Relaxed structures from a DFT study of an adlayer of atomic P on Si-terminated Mo5Si3(110)

They can include metastable forms and reference structures, such as a clean host or a free molecule. Learned potentials proposed many of the starting structures, and made any amorphous part.

A slab (Mo30P16Si24), relaxed in rev-vdW-DF2 with the first 21 atoms held:
70
Lattice="10.0396 0 0 -0.743 10.012 0 0 0 22.5" pbc="T T F"
Si 9.141 0.834 6
Si 7.344 2.503 6
Si 5.547 4.172 6
Si 3.75 5.84 6
Si 1.953 7.509 6
Si 0.156 9.178 6
Mo 6.842 0.161 7.01
Mo 1.4 1.508 7.01
Mo 3.248 3.498 7.01
Mo 7.846 4.845 7.01
Mo -0.346 6.835 7.01
Mo 4.251 8.183 7.01
Si 4.121 0.834 7.129
Si 0.527 4.172 7.129
Si 6.973 7.509 7.129
Mo 8.93 2.409 8.058
Mo 5.758 2.597 8.058
Mo 5.335 5.746 8.058
Mo 2.164 5.935 8.058
Mo 1.741 9.083 8.058
Mo 8.61 9.272 8.058
Si 0.777 0.827 9.35
Si 7.462 0.82 9.379
Mo 3.22 1.659 9.384
Mo 1.408 3.347 9.387
Si 3.862 4.19 9.389
Si 7.21 4.184 9.439
Mo 9.667 4.995 9.39
Mo 7.856 6.67 9.416
Si 0.28 7.517 9.409
Si 3.647 7.52 9.443
Mo 6.084 8.321 9.421
Mo 5.006 0.005 9.485
Mo 8.902 2.391 10.742
Mo 5.757 2.582 10.764
Mo 5.306 5.708 10.81
Mo 2.175 6.006 10.782
Mo 1.789 9.069 10.813
Mo 8.687 9.269 10.758
Si 0.467 4.171 11.64
Si 3.991 0.939 11.72
Mo 1.347 1.517 11.739
Si 6.986 7.411 11.679
Mo 7.019 0.025 11.815
Mo 3.114 3.534 11.809
Mo -0.373 6.809 11.872
Mo 7.809 4.77 12.048
Mo 4.306 8.096 12.101
Si 7.295 2.412 12.786
Si 5.414 4.045 12.819
Si 0.246 9.249 12.833
Si 9.234 0.947 12.862
Si 3.731 5.792 12.895
Si 1.95 7.519 12.875
P 5.325 0.583 13.495
P 2.553 1.958 13.845
P 0.164 5.618 13.947
P 1.98 4.017 13.96
P 6.934 9.044 13.966
P 8.674 7.541 14.1
P 8.745 4.036 14.415
P 7.105 5.421 14.435
P 5.264 7.618 14.49
P 3.579 8.968 14.502
P 6.479 2.008 14.906
P 8.95 0.538 15.123
P 5.447 3.938 15.118
P 1.582 6.952 15.118
P -0.045 9.14 15.1
P 3.268 5.474 15.177

A slab (Mo30P16Si24), relaxed in rev-vdW-DF2 with the first 21 atoms held:
70
Lattice="10.0396 0 0 -0.743 10.012 0 0 0 22.5" pbc="T T F"
Si 9.141 0.834 6
Si 7.344 2.503 6
Si 5.547 4.172 6
Si 3.75 5.84 6
Si 1.953 7.509 6
Si 0.156 9.178 6
Mo 6.842 0.161 7.01
Mo 1.4 1.508 7.01
Mo 3.248 3.498 7.01
Mo 7.846 4.845 7.01
Mo -0.346 6.835 7.01
Mo 4.251 8.183 7.01
Si 4.121 0.834 7.129
Si 0.527 4.172 7.129
Si 6.973 7.509 7.129
Mo 8.93 2.409 8.058
Mo 5.758 2.597 8.058
Mo 5.335 5.746 8.058
Mo 2.164 5.935 8.058
Mo 1.741 9.083 8.058
Mo 8.61 9.272 8.058
Mo 5.014 0.035 9.415
Si 0.779 0.839 9.394
Si 7.455 0.833 9.443
Mo 3.24 1.661 9.427
Mo 1.414 3.346 9.397
Si 3.862 4.163 9.431
Si 7.225 4.173 9.371
Mo -0.353 5.005 9.396
Mo 7.86 6.7 9.432
Si 0.275 7.516 9.404
Si 3.636 7.543 9.391
Mo 6.093 8.356 9.392
Mo 2.22 5.976 10.746
Mo 8.887 2.358 10.812
Mo 5.774 2.655 10.774
Mo 5.34 5.746 10.758
Mo 1.717 9.075 10.795
Mo 8.641 9.314 10.771
Si 0.593 4.219 11.623
Si 4.179 0.857 11.694
Si 6.954 7.639 11.676
Mo 7.928 4.797 11.774
Mo 1.405 1.569 11.858
Mo -0.268 6.863 11.905
Mo 4.278 8.186 11.857
Mo 3.273 3.523 12.015
Mo 6.856 0.184 12.103
Si 3.778 5.861 12.834
Si 9.171 0.855 12.898
Si 7.269 2.553 12.891
Si 5.636 4.339 12.866
Si 1.981 7.481 12.874
Si 0.136 9.178 12.853
P 7.819 6.507 13.539
P 2.797 0.954 13.813
P 9.112 4.301 13.849
P 0.751 2.769 13.899
P 5.343 7.614 14.054
P 3.731 9.152 14.073
P 6.932 9.172 14.345
P 3.957 2.783 14.413
P 2.338 4.235 14.391
P -0.189 6.339 14.396
P 6.088 0.653 14.534
P 5.006 5.606 14.832
P 7.745 3.009 15.13
P 0.724 9.491 15.067
P 9.381 1.468 15.199
P 2.245 7.867 15.18

A slab (Mo30P16Si24), relaxed in rev-vdW-DF2 with the first 21 atoms held:
70
Lattice="10.0396 0 0 -0.743 10.012 0 0 0 22.5" pbc="T T F"
Si 9.141 0.834 6
Si 7.344 2.503 6
Si 5.547 4.172 6
Si 3.75 5.84 6
Si 1.953 7.509 6
Si 0.156 9.178 6
Mo 6.842 0.161 7.01
Mo 1.4 1.508 7.01
Mo 3.248 3.498 7.01
Mo 7.846 4.845 7.01
Mo -0.346 6.835 7.01
Mo 4.251 8.183 7.01
Si 4.121 0.834 7.129
Si 0.527 4.172 7.129
Si 6.973 7.509 7.129
Mo 8.93 2.409 8.058
Mo 5.758 2.597 8.058
Mo 5.335 5.746 8.058
Mo 2.164 5.935 8.058
Mo 1.741 9.083 8.058
Mo 8.61 9.272 8.058
Si 0.275 7.53 9.344
Mo 5.004 0.024 9.418
Si 0.769 0.835 9.411
Si 7.449 0.846 9.437
Mo 3.236 1.639 9.411
Mo 1.424 3.329 9.391
Si 3.867 4.135 9.409
Si 7.25 4.185 9.412
Mo -0.34 4.995 9.437
Si 3.647 7.533 9.401
Mo 6.08 8.357 9.396
Mo 7.851 6.691 9.461
Mo 2.23 5.934 10.707
Mo 8.911 2.39 10.798
Mo 5.781 2.645 10.756
Mo 5.296 5.718 10.754
Mo 1.72 9.053 10.772
Mo 8.59 9.294 10.76
Si 4.139 0.85 11.697
Si 0.619 4.055 11.681
Mo -0.241 6.848 11.714
Si 6.785 7.58 11.693
Mo 1.44 1.462 11.889
Mo 7.871 4.896 11.906
Mo 4.189 8.205 11.914
Mo 6.823 0.196 12.02
Mo 3.269 3.455 11.957
Si 9.153 0.845 12.832
Si 7.361 2.584 12.838
Si 3.753 5.837 12.803
Si 0.108 9.121 12.817
Si 5.622 4.334 12.909
Si 1.914 7.399 12.854
P 8.12 7.117 13.456
P -0.04 5.194 13.566
P 0.949 2.482 14.117
P 5.254 7.683 14.081
P 2.405 0.859 14.203
P 4.218 2.785 14.162
P 2.503 4.18 14.332
P 3.544 8.986 14.289
P 6.849 9.251 14.304
P 6.063 0.811 14.358
P 7.912 5.138 14.404
P 4.99 5.643 14.859
P 9.243 1.305 15.135
P 7.373 2.53 15.144
P 1.99 7.584 15.144
P 0.381 9.175 15.098

A slab (Mo30P17Si24), relaxed in rev-vdW-DF2 with the first 21 atoms held:
71
Lattice="10.0396 0 0 -0.743 10.012 0 0 0 22.5" pbc="T T F"
Si 9.141 0.834 6
Si 7.344 2.503 6
Si 5.547 4.172 6
Si 3.75 5.84 6
Si 1.953 7.509 6
Si 0.156 9.178 6
Mo 6.842 0.161 7.01
Mo 1.4 1.508 7.01
Mo 3.248 3.498 7.01
Mo 7.846 4.845 7.01
Mo -0.346 6.835 7.01
Mo 4.251 8.183 7.01
Si 4.121 0.834 7.129
Si 0.527 4.172 7.129
Si 6.973 7.509 7.129
Mo 8.93 2.409 8.058
Mo 5.758 2.597 8.058
Mo 5.335 5.746 8.058
Mo 2.164 5.935 8.058
Mo 1.741 9.083 8.058
Mo 8.61 9.272 8.058
Si 0.783 0.839 9.392
Si 7.476 0.818 9.4
Mo 3.245 1.641 9.432
Mo 1.411 3.344 9.416
Si 3.894 4.174 9.359
Si 7.225 4.178 9.448
Mo -0.367 4.992 9.402
Mo 7.851 6.675 9.415
Si 0.273 7.502 9.394
Si 3.648 7.514 9.437
Mo 6.091 8.308 9.418
Mo 4.276 10.003 9.398
Mo 8.909 2.396 10.785
Mo 5.765 2.59 10.779
Mo 5.33 5.713 10.796
Mo 2.19 6.003 10.788
Mo 1.724 9.042 10.77
Mo 8.635 9.289 10.772
Si 4.164 0.677 11.688
Mo 3.16 3.573 11.717
Si 0.454 4.196 11.675
Si 6.96 7.466 11.691
Mo 6.872 0.105 11.865
Mo 1.407 1.482 11.852
Mo -0.389 6.847 11.86
Mo 7.844 4.803 12.084
Mo 4.252 8.151 12.105
Si 9.18 0.876 12.821
Si 7.32 2.446 12.833
Si 5.452 4.076 12.807
Si 0.211 9.217 12.83
Si 3.741 5.797 12.859
Si 1.906 7.487 12.857
P 3.465 1.915 13.506
P 1.792 4.015 13.744
P 5.8 0.634 14.058
P 0.073 5.838 14.056
P 8.643 7.522 14.127
P 6.72 9.17 14.116
P 1.398 1.915 14.339
P 8.753 4.12 14.415
P 3.494 9.053 14.393
P 7.044 5.44 14.468
P 5.086 7.567 14.461
P 9.002 0.567 15.097
P 5.426 3.906 15.087
P 3.147 5.38 15.053
P -0.084 9.095 15.1
P 6.906 2.249 15.156
P 1.671 7.036 15.163

A slab (Mo30P17Si24), relaxed in rev-vdW-DF2 with the first 21 atoms held:
71
Lattice="10.0396 0 0 -0.743 10.012 0 0 0 22.5" pbc="T T F"
Si 9.141 0.834 6
Si 7.344 2.503 6
Si 5.547 4.172 6
Si 3.75 5.84 6
Si 1.953 7.509 6
Si 0.156 9.178 6
Mo 6.842 0.161 7.01
Mo 1.4 1.508 7.01
Mo 3.248 3.498 7.01
Mo 7.846 4.845 7.01
Mo -0.346 6.835 7.01
Mo 4.251 8.183 7.01
Si 4.121 0.834 7.129
Si 0.527 4.172 7.129
Si 6.973 7.509 7.129
Mo 8.93 2.409 8.058
Mo 5.758 2.597 8.058
Mo 5.335 5.746 8.058
Mo 2.164 5.935 8.058
Mo 1.741 9.083 8.058
Mo 8.61 9.272 8.058
Mo 5 0.007 9.411
Si 7.461 0.837 9.404
Si 0.789 0.854 9.434
Mo 3.231 1.65 9.411
Mo 1.414 3.341 9.401
Si 3.877 4.165 9.404
Si 7.22 4.172 9.391
Mo 9.667 4.984 9.396
Mo 7.849 6.672 9.396
Si 0.279 7.508 9.384
Si 3.644 7.525 9.434
Mo 6.078 8.332 9.401
Mo 8.91 2.388 10.808
Mo 5.78 2.621 10.762
Mo 5.316 5.725 10.808
Mo 2.209 5.975 10.755
Mo 1.717 9.058 10.801
Mo 8.646 9.32 10.755
Si 0.509 4.15 11.631
Si 6.952 7.49 11.631
Si 4.083 0.794 11.658
Mo -0.377 6.802 11.791
Mo 6.814 0.135 11.875
Mo 3.224 3.468 11.875
Mo 7.81 4.807 11.877
Mo 1.36 1.505 12.1
Mo 4.251 8.143 12.1
Si 1.922 7.49 12.84
Si 0.139 9.146 12.841
Si 9.102 0.801 12.862
Si 7.373 2.532 12.859
Si 5.574 4.203 12.859
Si 3.721 5.8 12.863
P 0.237 5.586 13.849
P 8.405 7.325 13.848
P 1.99 4.076 13.931
P 6.767 8.959 13.93
P 5.647 0.785 13.951
P 3.959 2.354 13.952
P 0.646 2.397 14.432
P 8.124 5.147 14.411
P 5.191 7.5 14.434
P 2.253 0.946 14.474
P 3.624 8.993 14.473
P 7.123 2.074 15.146
P 5.136 3.921 15.146
P 1.427 7.119 15.095
P -0.195 8.625 15.095
P 8.682 0.475 15.17
P 3.426 5.358 15.172

A slab (Mo30P17Si24), relaxed in rev-vdW-DF2 with the first 21 atoms held:
71
Lattice="10.0396 0 0 -0.743 10.012 0 0 0 22.5" pbc="T T F"
Si 9.141 0.834 6
Si 7.344 2.503 6
Si 5.547 4.172 6
Si 3.75 5.84 6
Si 1.953 7.509 6
Si 0.156 9.178 6
Mo 6.842 0.161 7.01
Mo 1.4 1.508 7.01
Mo 3.248 3.498 7.01
Mo 7.846 4.845 7.01
Mo -0.346 6.835 7.01
Mo 4.251 8.183 7.01
Si 4.121 0.834 7.129
Si 0.527 4.172 7.129
Si 6.973 7.509 7.129
Mo 8.93 2.409 8.058
Mo 5.758 2.597 8.058
Mo 5.335 5.746 8.058
Mo 2.164 5.935 8.058
Mo 1.741 9.083 8.058
Mo 8.61 9.272 8.058
Mo 4.997 0.003 9.412
Si 0.785 0.848 9.439
Si 7.461 0.836 9.4
Mo 3.228 1.646 9.412
Mo 1.417 3.34 9.4
Si 3.877 4.164 9.4
Si 7.22 4.171 9.39
Mo -0.368 4.987 9.396
Mo 7.852 6.677 9.396
Si 0.283 7.513 9.38
Si 3.639 7.519 9.438
Mo 6.078 8.334 9.401
Mo 8.912 2.386 10.791
Mo 5.773 2.612 10.779
Mo 5.315 5.726 10.79
Mo 2.207 5.969 10.785
Mo 1.718 9.057 10.797
Mo 8.641 9.317 10.786
Si 0.506 4.13 11.629
Si 6.934 7.484 11.629
Si 4.076 0.784 11.661
Mo -0.378 6.8 11.771
Mo 6.799 0.14 11.859
Mo 3.232 3.452 11.859
Mo 7.811 4.807 11.866
Mo 1.357 1.494 12.106
Mo 4.242 8.138 12.105
Si 7.384 2.528 12.844
Si 5.57 4.213 12.845
Si 9.085 0.81 12.867
Si 3.731 5.782 12.867
Si 1.914 7.494 12.85
Si 0.144 9.137 12.85
P 0.178 5.527 13.808
P 8.351 7.26 13.809
P 1.955 3.992 13.885
P 6.689 8.918 13.885
P 5.653 0.761 13.966
P 3.937 2.354 13.965
P 8.09 5.106 14.4
P 2.237 0.918 14.479
P 0.616 2.356 14.459
P 5.156 7.462 14.458
P 3.602 8.971 14.478
P 8.78 0.236 15.14
P 6.987 2.266 15.113
P 5.337 3.795 15.114
P 3.181 5.435 15.14
P 1.546 6.947 15.079
P -0.374 8.729 15.079

A slab (Mo30P17Si24), relaxed in rev-vdW-DF2 with the first 21 atoms held:
71
Lattice="10.0396 0 0 -0.743 10.012 0 0 0 22.5" pbc="T T F"
Si 9.141 0.834 6
Si 7.344 2.503 6
Si 5.547 4.172 6
Si 3.75 5.84 6
Si 1.953 7.509 6
Si 0.156 9.178 6
Mo 6.842 0.161 7.01
Mo 1.4 1.508 7.01
Mo 3.248 3.498 7.01
Mo 7.846 4.845 7.01
Mo -0.346 6.835 7.01
Mo 4.251 8.183 7.01
Si 4.121 0.834 7.129
Si 0.527 4.172 7.129
Si 6.973 7.509 7.129
Mo 8.93 2.409 8.058
Mo 5.758 2.597 8.058
Mo 5.335 5.746 8.058
Mo 2.164 5.935 8.058
Mo 1.741 9.083 8.058
Mo 8.61 9.272 8.058
Si 0.803 0.804 9.393
Si 7.425 0.786 9.414
Mo 1.419 3.33 9.43
Si 7.228 4.188 9.378
Mo -0.352 5 9.395
Mo 7.883 6.701 9.433
Si 0.308 7.518 9.372
Si 3.637 7.508 9.408
Mo 6.081 8.321 9.417
Mo 4.268 10.003 9.396
Mo 3.252 1.649 9.496
Si 3.862 4.153 9.453
Mo 8.855 2.336 10.663
Mo 5.778 2.627 10.728
Mo 5.323 5.704 10.791
Mo 2.179 5.973 10.754
Mo 1.749 9.121 10.768
Mo 8.612 9.258 10.787
Si 4.408 0.732 11.74
Si 0.534 4.201 11.668
Si 6.906 7.59 11.737
Mo 1.226 1.57 11.846
Mo 7.932 4.859 11.785
Mo -0.276 6.835 11.754
Mo 4.218 8.165 11.919
Mo 3.212 3.65 12.11
Mo 6.942 0.14 12.17
Si 7.369 2.506 12.695
Si 5.586 4.157 12.808
Si 1.917 7.434 12.832
Si 0.154 9.163 12.798
Si 9.181 0.792 12.901
Si 3.811 5.905 12.912
P 3.059 1.413 13.357
P 7.447 6.43 13.675
P 0.541 2.622 13.961
P 8.725 3.817 14.026
P 9.536 6.502 14.22
P 5.088 7.92 14.208
P 3.312 9.132 14.24
P 2.032 4.246 14.372
P 6.238 1.075 14.53
P 6.785 9.314 14.504
P 3.797 3.012 14.596
P 6.176 4.947 14.88
P -0.053 8.586 15.024
P 1.945 7.584 15.136
P 9.536 1.15 15.337
P 4.326 6.086 15.258
P 7.777 2.48 15.639

A slab (Mo30P18Si24), relaxed in rev-vdW-DF2 with the first 21 atoms held:
72
Lattice="10.0396 0 0 -0.743 10.012 0 0 0 22.5" pbc="T T F"
Si 9.141 0.834 6
Si 7.344 2.503 6
Si 5.547 4.172 6
Si 3.75 5.84 6
Si 1.953 7.509 6
Si 0.156 9.178 6
Mo 6.842 0.161 7.01
Mo 1.4 1.508 7.01
Mo 3.248 3.498 7.01
Mo 7.846 4.845 7.01
Mo -0.346 6.835 7.01
Mo 4.251 8.183 7.01
Si 4.121 0.834 7.129
Si 0.527 4.172 7.129
Si 6.973 7.509 7.129
Mo 8.93 2.409 8.058
Mo 5.758 2.597 8.058
Mo 5.335 5.746 8.058
Mo 2.164 5.935 8.058
Mo 1.741 9.083 8.058
Mo 8.61 9.272 8.058
Mo 4.999 0.002 9.398
Si 0.783 0.844 9.436
Si 7.462 0.829 9.389
Mo 3.225 1.648 9.398
Mo 1.405 3.339 9.398
Si 3.868 4.166 9.389
Si 7.229 4.181 9.436
Mo -0.369 4.986 9.397
Mo 7.85 6.676 9.397
Si 0.274 7.503 9.388
Si 3.634 7.518 9.436
Mo 6.077 8.323 9.397
Mo 8.895 2.371 10.787
Mo 5.789 2.631 10.785
Mo 5.301 5.708 10.788
Mo 2.195 5.968 10.784
Mo 1.706 9.046 10.787
Mo 8.64 9.306 10.783
Si 4.071 0.781 11.628
Si 0.477 4.118 11.627
Si 6.923 7.456 11.627
Mo 6.811 0.128 11.829
Mo 3.217 3.465 11.829
Mo -0.378 6.802 11.828
Mo 1.376 1.482 12.081
Mo 7.822 4.82 12.083
Mo 4.228 8.157 12.082
Si 9.114 0.836 12.862
Si 7.347 2.476 12.863
Si 5.52 4.173 12.863
Si 3.753 5.813 12.862
Si 1.925 7.511 12.862
Si 0.159 9.151 12.862
P 5.587 0.737 13.871
P 3.914 2.289 13.871
P 1.992 4.074 13.87
P 0.32 5.627 13.87
P 8.438 7.411 13.87
P 6.765 8.963 13.87
P 2.303 0.886 14.449
P 0.713 2.363 14.448
P 8.749 4.225 14.45
P 7.159 5.701 14.448
P 3.564 9.038 14.447
P 5.154 7.562 14.45
P 8.822 0.353 15.128
P 6.888 2.15 15.13
P 5.229 3.691 15.129
P 3.292 5.487 15.129
P 1.633 7.029 15.129
P -0.3 8.823 15.128
